Relaxed structures from a DFT study of these cases:
- RuO4 adsorbed on a full inhibitor layer of benzotriazole (bound by benzotriazole + OH* → C6H4N3* + H2O; 2.1 per nm²) on amorphous SiO2 with 4.1 OH per nm²
- the reaction [C6H4N3]* + RuO4 → [C6H4N3]O2RuO2* at a full inhibitor layer of benzotriazole (bound by benzotriazole + OH* → C6H4N3* + H2O; 2.1 per nm²) on amorphous SiO2 with 4.1 OH per nm²
- the reaction O-H* + RuO4 → O-RuO3(OH)* at a full inhibitor layer of benzotriazole (bound by benzotriazole + OH* → C6H4N3* + H2O; 2.1 per nm²) on amorphous SiO2 with 4.1 OH per nm²
- RuO4 adsorbed on a full inhibitor layer of benzotriazole (bound by benzotriazole + OH* → C6H4N3* + H2O; 2.1 per nm²), less one molecule per cell, on amorphous SiO2 with 4.1 OH per nm²
- the reaction [C6H4N3]* + RuO4 → [C6H4N3]O2RuO2* at a full inhibitor layer of benzotriazole (bound by benzotriazole + OH* → C6H4N3* + H2O; 2.1 per nm²), less one molecule per cell, on amorphous SiO2 with 4.1 OH per nm²
- the reaction O-H* + RuO4 → O-RuO3(OH)* at a full inhibitor layer of benzotriazole (bound by benzotriazole + OH* → C6H4N3* + H2O; 2.1 per nm²), less one molecule per cell, on amorphous SiO2 with 4.1 OH per nm²

They can include metastable forms and reference structures, such as a clean host or a free molecule. Learned potentials proposed many of the starting structures, and made any amorphous part.

A slab (C12H18N6O58Si29), relaxed in r2SCAN+rVV10 with the first 34 atoms held:
123
Lattice="12.0481 0 0 -0.1842 12.0409 0 0 0 27.5" pbc="T T F"
H 6.495 8.504 6
H 1.397 2.37 6.221
H 5.891 4.253 6.189
H 11.44 11.547 6.235
O 0.269 11.591 6.618
O 0.771 2.226 6.933
O 8.161 3.645 7.092
H 10.633 4.226 7.212
Si 6.606 3.958 7.436
Si 6.571 8.685 7.449
Si 0.771 0.764 7.654
O 7.192 10.182 7.743
H 2.94 4.14 7.884
Si 9.444 3.98 8.027
O 5.941 2.668 8.148
O 7.549 7.546 8.092
O 5.076 8.57 8.086
O 2.237 0.405 8.21
O 6.488 5.182 8.481
O 9.145 0.083 8.704
O 11.695 0.874 8.784
O 9.067 5.368 8.81
O 3.884 10.753 8.875
O 9.703 2.679 8.951
Si 7.654 6.183 8.968
Si 7.948 10.878 9
Si 3.326 0.06 9.347
Si 10.2 1.178 9.301
Si 4.285 9.267 9.312
O 8.806 9.659 9.647
O 2.968 8.441 9.835
O 6.863 11.426 10.101
O 5.329 9.28 10.562
O 2.308 11.819 10.685
Si 3.016 4.297 9.326
O 3.018 5.893 9.454
O 4.465 1.165 9.653
Si 5.359 2.512 9.668
O 4.384 3.749 9.985
O 1.803 3.594 10.142
O 7.308 6.444 10.525
Si 2.854 7.019 10.567
O 6.497 2.593 10.83
O 10.335 1.118 10.899
Si 9.199 9.481 11.22
O 1.406 6.782 11.266
O 11.707 3.326 11.508
O 10.672 10.016 11.545
O 4.134 7.028 11.577
O 8.98 3.208 11.722
Si 1.28 3.32 11.652
O 9.011 7.959 11.721
Si 7.103 11.481 11.714
Si 10.41 2.43 11.853
Si 4.963 8.401 11.914
Si 7.577 2.427 12.032
Si 7.661 7.096 11.95
Si 1.991 0.284 12.135
O 7.95 0.856 12.09
O 8.169 10.35 12.09
O 1.911 1.919 12.205
O 0.317 11.793 12.383
O 6.403 7.965 12.513
O 1.705 4.571 12.631
Si 1.185 6.12 12.734
O 5.861 11.27 12.726
O 3.967 9.249 12.855
Si 11.391 10.615 12.866
O 7.975 5.974 13.073
O 10.646 1.915 13.344
O 2.747 11.622 13.257
O 11.727 6.095 13.351
O 7.108 2.774 13.542
O 0.161 9.35 13.455
O 1.938 7.2 13.701
Si 3.36 10.284 13.947
O 10.336 11.328 13.902
Si 10.285 0.803 14.433
Si 1.14 8.463 14.396
Si 5.992 11.231 14.382
Si 8.537 5.87 14.567
O 6.338 0.685 14.911
Si 7.374 1.917 14.933
O 8.944 4.348 14.905
Si 11.332 6.439 14.911
O 9.759 6.869 14.887
O 2.285 9.491 14.883
O 7.189 10.311 14.92
O 4.559 10.707 14.923
O 8.853 1.188 15.027
H 7.084 9.347 15.014
O 0.157 7.709 15.454
N 11.615 1.112 15.593
H 11.746 4.247 15.617
H 9.616 4.253 15.594
N 0.066 2.356 15.742
N 7.216 6.335 15.676
N 6.666 7.547 15.718
O 11.528 5.165 15.882
N 0.382 0.122 15.958
C 1.297 2.152 16.243
O 7.045 2.727 16.267
H 7.043 3.705 16.329
C 1.49 0.75 16.387
H 2.201 4.131 16.402
C 2.335 3.062 16.521
N 6.723 5.448 16.543
C 5.733 7.449 16.688
C 2.713 0.223 16.839
H 4.788 9.404 16.792
C 3.536 2.519 16.904
H 2.667 11.196 16.947
C 3.722 1.121 17.073
H 4.39 3.164 17.064
C 5.772 6.127 17.207
C 4.824 8.399 17.188
H 4.702 0.77 17.367
C 4.915 5.72 18.245
C 3.979 7.975 18.184
H 3.252 8.666 18.592
H 4.965 4.721 18.658
C 4.025 6.656 18.708
H 3.338 6.39 19.5
